Relaxed structures from a DFT study of SiHCl2 adsorbed on Si-terminated C54-TiSi2(111) precovered with 10.3 Cl per nm²

They can include metastable forms and reference structures, such as a clean host or a free molecule. Learned potentials proposed many of the starting structures, and made any amorphous part.

A slab (Cl16HSi49Ti24), relaxed in rev-vdW-DF2 with the first 30 atoms held:
90
Lattice="11.8869 0 0 -3.2621 11.4608 0 0 0 25" pbc="T T F"
Si 0.07 2.651 6
Si 6.014 2.651 6
Si 2.945 6.471 6
Si 8.889 6.471 6
Si -0.123 10.292 6
Si 5.82 10.292 6
Si 3.042 1.896 6.934
Si 8.986 1.896 6.934
Si -0.026 5.716 6.934
Si 5.917 5.716 6.934
Si 2.849 9.536 6.934
Si 8.792 9.536 6.934
Ti 5.072 0.384 7.256
Ti 11.016 0.384 7.256
Ti 2.004 4.204 7.256
Ti 7.947 4.204 7.256
Ti -1.065 8.024 7.256
Ti 4.879 8.024 7.256
Ti -0.968 3.448 8.19
Ti 4.975 3.448 8.19
Ti 1.907 7.269 8.19
Ti 7.85 7.269 8.19
Ti -1.162 11.089 8.19
Ti 4.782 11.089 8.19
Si 1.062 1.936 8.512
Si 7.005 1.936 8.512
Si 3.937 5.757 8.512
Si 9.88 5.757 8.512
Si 0.868 9.577 8.512
Si 6.812 9.577 8.512
Si 3.969 1.228 9.44
Si 9.926 1.223 9.404
Si 0.946 5.04 9.407
Si 6.881 5.013 9.411
Si -2.134 8.869 9.405
Si 3.773 8.831 9.467
Si 2.937 3.497 9.709
Si 8.823 3.463 9.688
Si -0.205 7.265 9.662
Si 5.75 7.279 9.673
Si 8.651 11.146 9.697
Si 2.689 11.157 9.684
Si 5.779 10.381 10.547
Si 0.057 2.717 10.566
Si 2.797 6.407 10.639
Si -0.185 10.354 10.587
Si 8.764 6.526 10.696
Si 6.039 2.704 10.799
Ti -1.132 4.959 10.835
Ti 7.733 8.845 10.945
Ti 4.942 5.058 11.046
Ti 8.079 1.157 11.129
Ti 2.062 1.196 11.241
Ti 1.798 8.804 11.224
Ti 1.874 4.188 11.947
Ti 4.578 7.894 11.904
Ti 4.957 0.307 11.958
Ti 10.942 0.304 12.011
Si 10.014 2.774 12.024
Ti 7.87 4.242 11.984
Si 0.694 6.436 11.971
Ti -1.29 7.942 12.027
Si 3.804 10.366 12.016
Si 4.045 2.791 12.111
Si 6.807 6.688 12.109
Si -2.234 10.24 12.091
Si 6.311 9.24 13.106
Si 0.54 2.261 13.225
Si -0.517 4.426 13.205
Si 0.359 9.551 13.289
Cl 3.071 0.354 13.517
Cl 9.044 0.395 13.478
Cl 2.798 8.001 13.513
Si 4.57 5.535 13.819
Cl 7.731 5.857 13.925
Cl 2.89 11.244 14.049
Cl 7.2 2.89 14.102
Cl -3.045 10.827 14.085
Si 5.08 3.249 14.178
Cl -1.797 7.725 14.2
Cl 2.493 4.871 14.274
Cl -1.048 4.783 15.163
Cl 6.524 9.104 15.17
Cl 0.94 2.107 15.289
Cl 4.847 6.409 15.7
Si 0.671 9.379 15.711
Cl 4.586 2.458 16.023
Cl 0.907 7.423 16.32
H 1.843 10.107 16.251
Cl -0.97 10.184 16.673

A slab (Cl16HSi49Ti24), relaxed in rev-vdW-DF2 with the first 30 atoms held:
90
Lattice="11.8869 0 0 -3.2621 11.4608 0 0 0 25" pbc="T T F"
Si 0.07 2.651 6
Si 6.014 2.651 6
Si 2.945 6.471 6
Si 8.889 6.471 6
Si -0.123 10.292 6
Si 5.82 10.292 6
Si 3.042 1.896 6.934
Si 8.986 1.896 6.934
Si -0.026 5.716 6.934
Si 5.917 5.716 6.934
Si 2.849 9.536 6.934
Si 8.792 9.536 6.934
Ti 5.072 0.384 7.256
Ti 11.016 0.384 7.256
Ti 2.004 4.204 7.256
Ti 7.947 4.204 7.256
Ti -1.065 8.024 7.256
Ti 4.879 8.024 7.256
Ti -0.968 3.448 8.19
Ti 4.975 3.448 8.19
Ti 1.907 7.269 8.19
Ti 7.85 7.269 8.19
Ti -1.162 11.089 8.19
Ti 4.782 11.089 8.19
Si 1.062 1.936 8.512
Si 7.005 1.936 8.512
Si 3.937 5.757 8.512
Si 9.88 5.757 8.512
Si 0.868 9.577 8.512
Si 6.812 9.577 8.512
Si 9.949 1.203 9.418
Si 0.943 5.021 9.395
Si -2.127 8.85 9.428
Si 3.945 1.241 9.452
Si 6.885 5.006 9.454
Si 3.768 8.816 9.453
Si 8.905 3.449 9.721
Si 2.926 3.495 9.685
Si -0.176 7.269 9.66
Si 5.786 7.261 9.691
Si 8.642 11.104 9.688
Si 2.63 11.163 9.656
Si -0.031 2.663 10.556
Si -0.229 10.306 10.581
Si 6.034 2.765 10.728
Si 2.851 6.484 10.684
Si 8.84 6.505 10.651
Si 5.843 10.357 10.695
Ti 7.715 8.729 10.946
Ti -1.047 4.964 10.974
Ti 8.056 1.221 11.148
Ti 4.854 5.029 11.11
Ti 2.005 1.16 11.197
Ti 1.795 8.808 11.217
Ti 1.813 4.169 11.848
Si 3.726 10.446 11.764
Ti 10.933 0.391 11.95
Ti 7.988 4.196 11.947
Si 0.75 6.484 11.942
Ti -1.22 7.993 11.92
Ti 4.718 8.012 11.859
Ti 4.873 0.344 12.041
Si 3.979 2.786 12.02
Si 6.828 6.381 11.97
Si -2.317 10.215 12.073
Si 10.071 2.769 12.236
Si 0.431 2.421 13.126
Si 6.791 1.791 13.171
Si 9.663 5.543 13.316
Cl 6.75 8.126 13.315
Si 0.311 9.557 13.274
Cl 2.864 0.345 13.475
Cl 2.979 8.153 13.47
Si 8.99 0.641 13.659
Si 4.251 5.029 13.737
Cl 8.501 10.725 14.032
Cl 1.976 5.281 14.053
Cl 9.647 7.589 14.123
Cl 7.071 3.629 14.241
Cl 5.734 0.543 14.574
Cl 5.097 10.294 14.576
Cl 4.038 3.236 14.917
Cl -1.364 4.788 15.066
Cl 0.784 2.212 15.188
Cl 4.946 6.241 15.327
Cl 9.346 1.667 15.441
Si 0.729 9.372 15.648
H 2.061 9.829 16.117
Cl 0.563 7.42 16.276
Cl -0.706 10.494 16.626

A slab (Cl16HSi49Ti24), relaxed in rev-vdW-DF2 with the first 30 atoms held:
90
Lattice="11.8869 0 0 -3.2621 11.4608 0 0 0 25" pbc="T T F"
Si 0.07 2.651 6
Si 6.014 2.651 6
Si 2.945 6.471 6
Si 8.889 6.471 6
Si -0.123 10.292 6
Si 5.82 10.292 6
Si 3.042 1.896 6.934
Si 8.986 1.896 6.934
Si -0.026 5.716 6.934
Si 5.917 5.716 6.934
Si 2.849 9.536 6.934
Si 8.792 9.536 6.934
Ti 5.072 0.384 7.256
Ti 11.016 0.384 7.256
Ti 2.004 4.204 7.256
Ti 7.947 4.204 7.256
Ti -1.065 8.024 7.256
Ti 4.879 8.024 7.256
Ti -0.968 3.448 8.19
Ti 4.975 3.448 8.19
Ti 1.907 7.269 8.19
Ti 7.85 7.269 8.19
Ti -1.162 11.089 8.19
Ti 4.782 11.089 8.19
Si 1.062 1.936 8.512
Si 7.005 1.936 8.512
Si 3.937 5.757 8.512
Si 9.88 5.757 8.512
Si 0.868 9.577 8.512
Si 6.812 9.577 8.512
Si 3.933 1.226 9.445
Si 9.952 1.204 9.422
Si 0.936 5.038 9.397
Si 6.9 5.022 9.446
Si -2.131 8.853 9.424
Si 3.76 8.817 9.453
Si 2.877 3.504 9.656
Si 8.912 3.457 9.722
Si -0.168 7.277 9.668
Si 5.781 7.269 9.677
Si 8.639 11.101 9.69
Si 2.639 11.162 9.664
Si -0.019 2.686 10.566
Si 8.846 6.514 10.643
Si -0.232 10.29 10.583
Si 6.093 2.781 10.671
Si 2.816 6.471 10.697
Si 5.83 10.355 10.691
Ti 7.712 8.737 10.942
Ti -1.05 4.978 10.967
Ti 4.866 5.024 11.068
Ti 1.992 1.142 11.189
Ti 8.064 1.222 11.152
Ti 1.797 8.794 11.238
Ti 4.713 8.01 11.84
Si 3.725 10.445 11.791
Si 4.02 2.738 11.887
Ti 1.859 4.167 11.929
Ti 7.97 4.2 11.941
Si 6.829 6.397 11.946
Ti -1.214 8 11.908
Ti 4.867 0.323 12.043
Ti 10.924 0.395 11.951
Si 0.75 6.459 12.087
Si -2.324 10.215 12.078
Si 10.071 2.791 12.245
Si 0.424 2.393 13.127
Si 6.764 1.773 13.162
Si 9.642 5.543 13.309
Cl 6.742 8.145 13.297
Si 0.308 9.55 13.289
Cl 2.851 0.36 13.459
Si 4.634 4.97 13.544
Cl 2.999 8.13 13.476
Si 8.972 0.653 13.664
Cl 1.499 5.5 13.964
Cl 8.49 10.728 14.041
Cl 9.637 7.593 14.11
Cl 7.019 3.608 14.281
Cl 5.688 0.609 14.618
Cl 5.045 10.302 14.556
Cl 3.75 3.359 14.66
Cl 10.342 4.779 15.125
Cl 0.726 2.235 15.206
Cl 5.041 6.159 15.223
Cl 9.316 1.649 15.464
Si 0.762 9.41 15.665
H 2.156 9.731 16.063
Cl 0.395 7.522 16.405
Cl -0.497 10.725 16.647

A slab (Cl16HSi49Ti24), relaxed in rev-vdW-DF2 with the first 30 atoms held:
90
Lattice="11.8869 0 0 -3.2621 11.4608 0 0 0 25" pbc="T T F"
Si 0.07 2.651 6
Si 6.014 2.651 6
Si 2.945 6.471 6
Si 8.889 6.471 6
Si -0.123 10.292 6
Si 5.82 10.292 6
Si 3.042 1.896 6.934
Si 8.986 1.896 6.934
Si -0.026 5.716 6.934
Si 5.917 5.716 6.934
Si 2.849 9.536 6.934
Si 8.792 9.536 6.934
Ti 5.072 0.384 7.256
Ti 11.016 0.384 7.256
Ti 2.004 4.204 7.256
Ti 7.947 4.204 7.256
Ti -1.065 8.024 7.256
Ti 4.879 8.024 7.256
Ti -0.968 3.448 8.19
Ti 4.975 3.448 8.19
Ti 1.907 7.269 8.19
Ti 7.85 7.269 8.19
Ti -1.162 11.089 8.19
Ti 4.782 11.089 8.19
Si 1.062 1.936 8.512
Si 7.005 1.936 8.512
Si 3.937 5.757 8.512
Si 9.88 5.757 8.512
Si 0.868 9.577 8.512
Si 6.812 9.577 8.512
Si 9.953 1.203 9.412
Si 0.934 5.016 9.393
Si -2.142 8.857 9.425
Si 3.972 1.207 9.454
Si 6.887 5.009 9.455
Si 3.789 8.828 9.454
Si -0.19 7.277 9.629
Si 2.906 3.484 9.658
Si 8.877 3.459 9.735
Si 5.786 7.254 9.682
Si 2.686 11.13 9.666
Si 8.635 11.099 9.695
Si -0.044 2.642 10.563
Si -0.261 10.289 10.569
Si 2.849 6.479 10.661
Si 5.753 10.332 10.707
Si 6.065 2.748 10.799
Si 8.875 6.508 10.75
Ti -1.054 4.927 10.941
Ti 7.699 8.737 10.951
Ti 8.079 1.216 11.069
Ti 4.854 5.019 11.103
Ti 1.998 1.155 11.194
Ti 1.816 8.833 11.216
Ti 1.789 4.167 11.848
Ti 4.718 8.014 11.849
Ti 4.856 0.359 11.888
Ti 10.889 0.38 11.949
Si 3.936 2.786 11.928
Si 0.729 6.486 11.87
Ti -1.174 8.065 11.873
Si 6.803 6.385 11.978
Si 3.704 10.512 12.017
Ti 8.005 4.205 12.059
Si -2.347 10.223 12.107
Si 10.097 2.801 12.285
Si 0.449 2.369 13.13
Si 6.62 1.569 13.158
Si 0.371 9.616 13.261
Cl 2.937 8.018 13.411
Cl 6.745 8.133 13.357
Cl 3.01 0.353 13.505
Si 8.879 0.756 13.608
Si 4.221 4.92 13.768
Cl 8.424 10.714 14.036
Cl 1.978 5.156 14.069
Cl -1.956 7.581 14.116
Cl 6.979 3.493 14.199
Si 9.136 5.501 14.207
Cl 4.715 10.343 14.381
Cl 4.049 3.091 14.91
Cl -1.062 4.689 15.137
Cl 0.825 2.092 15.178
Cl 4.785 6.182 15.343
Cl 9.311 1.563 15.476
Si 0.83 9.578 15.614
Cl 8.005 5.899 15.936
H 2.023 10.396 15.968
Cl 1.113 7.669 16.333
Cl -0.799 10.383 16.597

A slab (Cl16HSi49Ti24), relaxed in rev-vdW-DF2 with the first 30 atoms held:
90
Lattice="11.8869 0 0 -3.2621 11.4608 0 0 0 25" pbc="T T F"
Si 0.07 2.651 6
Si 6.014 2.651 6
Si 2.945 6.471 6
Si 8.889 6.471 6
Si -0.123 10.292 6
Si 5.82 10.292 6
Si 3.042 1.896 6.934
Si 8.986 1.896 6.934
Si -0.026 5.716 6.934
Si 5.917 5.716 6.934
Si 2.849 9.536 6.934
Si 8.792 9.536 6.934
Ti 5.072 0.384 7.256
Ti 11.016 0.384 7.256
Ti 2.004 4.204 7.256
Ti 7.947 4.204 7.256
Ti -1.065 8.024 7.256
Ti 4.879 8.024 7.256
Ti -0.968 3.448 8.19
Ti 4.975 3.448 8.19
Ti 1.907 7.269 8.19
Ti 7.85 7.269 8.19
Ti -1.162 11.089 8.19
Ti 4.782 11.089 8.19
Si 1.062 1.936 8.512
Si 7.005 1.936 8.512
Si 3.937 5.757 8.512
Si 9.88 5.757 8.512
Si 0.868 9.577 8.512
Si 6.812 9.577 8.512
Si 3.961 1.222 9.418
Si 9.935 1.235 9.405
Si 0.96 5.041 9.426
Si 6.888 5.005 9.436
Si 3.767 8.871 9.445
Si -2.179 8.856 9.473
Si 2.903 3.465 9.673
Si 8.856 3.483 9.715
Si -0.186 7.277 9.668
Si 5.724 7.303 9.681
Si 8.644 11.149 9.698
Si 2.682 11.169 9.686
Si 0.028 2.689 10.553
Si 8.815 6.427 10.639
Si 2.834 6.507 10.61
Si -0.201 10.35 10.568
Si 5.827 10.36 10.569
Si 6.016 2.647 10.797
Ti 4.833 4.948 10.921
Ti -1.025 4.953 11.039
Ti 8.073 1.15 11.092
Ti 1.812 8.855 11.14
Ti 2.07 1.211 11.173
Ti 7.745 8.774 11.249
Ti 1.921 4.252 11.912
Si 6.705 6.398 11.864
Ti -1.283 8.035 11.865
Ti 4.944 0.268 12.001
Ti 10.928 0.385 11.988
Si 9.962 2.782 12.042
Ti 7.849 4.138 12
Si 0.774 6.603 11.974
Ti 4.664 7.946 12.033
Si 3.796 10.355 12.009
Si 3.993 2.734 12.075
Si -2.178 10.393 12.099
Si 0.21 2.72 13.136
Si 0.23 9.437 13.293
Si 6.151 9.674 13.266
Si 4.534 5.179 13.382
Si -1.265 5.639 13.419
Cl 2.685 8.005 13.427
Cl 2.988 0.43 13.473
Cl 8.97 0.491 13.484
Cl 8.765 8.014 13.471
Cl -3.083 11.13 14.1
Cl 2.799 11.156 14.129
Cl 2.475 4.927 14.245
Cl 6.976 2.766 14.257
Si 4.897 3.06 14.253
Cl 8.722 5.06 14.3
Cl 5.297 6.785 14.591
Cl -0.345 6.121 15.218
Cl 0.09 2.713 15.251
Cl 6.322 9.549 15.363
Si 0.413 9.644 15.709
Cl 4.241 2.423 16.099
H 0.681 11.038 16.137
Cl -1.448 9.178 16.487
Cl 1.831 8.461 16.635

A slab (Cl14Si48Ti24), relaxed in rev-vdW-DF2 with the first 30 atoms held:
86
Lattice="11.8869 0 0 -3.2621 11.4608 0 0 0 25" pbc="T T F"
Si 0.07 2.651 6
Si 6.014 2.651 6
Si 2.945 6.471 6
Si 8.889 6.471 6
Si -0.123 10.292 6
Si 5.82 10.292 6
Si 3.042 1.896 6.934
Si 8.986 1.896 6.934
Si -0.026 5.716 6.934
Si 5.917 5.716 6.934
Si 2.849 9.536 6.934
Si 8.792 9.536 6.934
Ti 5.072 0.384 7.256
Ti 11.016 0.384 7.256
Ti 2.004 4.204 7.256
Ti 7.947 4.204 7.256
Ti -1.065 8.024 7.256
Ti 4.879 8.024 7.256
Ti -0.968 3.448 8.19
Ti 4.975 3.448 8.19
Ti 1.907 7.269 8.19
Ti 7.85 7.269 8.19
Ti -1.162 11.089 8.19
Ti 4.782 11.089 8.19
Si 1.062 1.936 8.512
Si 7.005 1.936 8.512
Si 3.937 5.757 8.512
Si 9.88 5.757 8.512
Si 0.868 9.577 8.512
Si 6.812 9.577 8.512
Si 9.943 1.208 9.416
Si 0.942 5.019 9.396
Si 3.775 8.801 9.434
Si -2.124 8.852 9.434
Si 3.944 1.259 9.452
Si 6.882 4.998 9.451
Si -0.19 7.268 9.647
Si 2.604 11.162 9.627
Si 2.93 3.503 9.691
Si 8.908 3.453 9.73
Si 5.792 7.259 9.695
Si 8.631 11.106 9.681
Si -0.031 2.664 10.562
Si 8.83 6.488 10.649
Si -0.214 10.324 10.563
Si 6.034 2.75 10.729
Si 2.871 6.477 10.685
Si 5.867 10.368 10.703
Ti 7.72 8.725 10.943
Ti -1.042 4.967 10.984
Ti 4.862 5.029 11.112
Ti 1.811 8.794 11.121
Ti 2.005 1.179 11.216
Ti 8.065 1.221 11.168
Si 3.719 10.435 11.69
Ti 1.815 4.176 11.851
Si 0.77 6.5 11.907
Ti -1.255 7.945 11.947
Ti 4.72 8.008 11.863
Ti 4.881 0.382 12.02
Ti 10.939 0.4 11.957
Si 3.99 2.797 12.036
Ti 7.984 4.188 11.961
Si 6.828 6.374 11.984
Si -2.354 10.205 12.075
Si 10.063 2.772 12.251
Si 0.195 9.686 12.942
Si 0.421 2.449 13.138
Si 6.766 1.732 13.218
Si 9.676 5.504 13.347
Cl 6.753 8.133 13.309
Cl 2.861 0.436 13.53
Cl 2.981 8.237 13.453
Si 8.995 0.636 13.691
Si 4.253 5.046 13.732
Cl 8.535 10.723 14.044
Cl 1.985 5.335 14.064
Cl 7.046 3.593 14.248
Cl 9.632 7.571 14.152
Cl 5.733 0.391 14.583
Cl 5.196 10.3 14.664
Cl 4.03 3.243 14.906
Cl -1.293 4.831 15.105
Cl 0.779 2.231 15.201
Cl 4.969 6.244 15.32
Cl 9.364 1.723 15.436
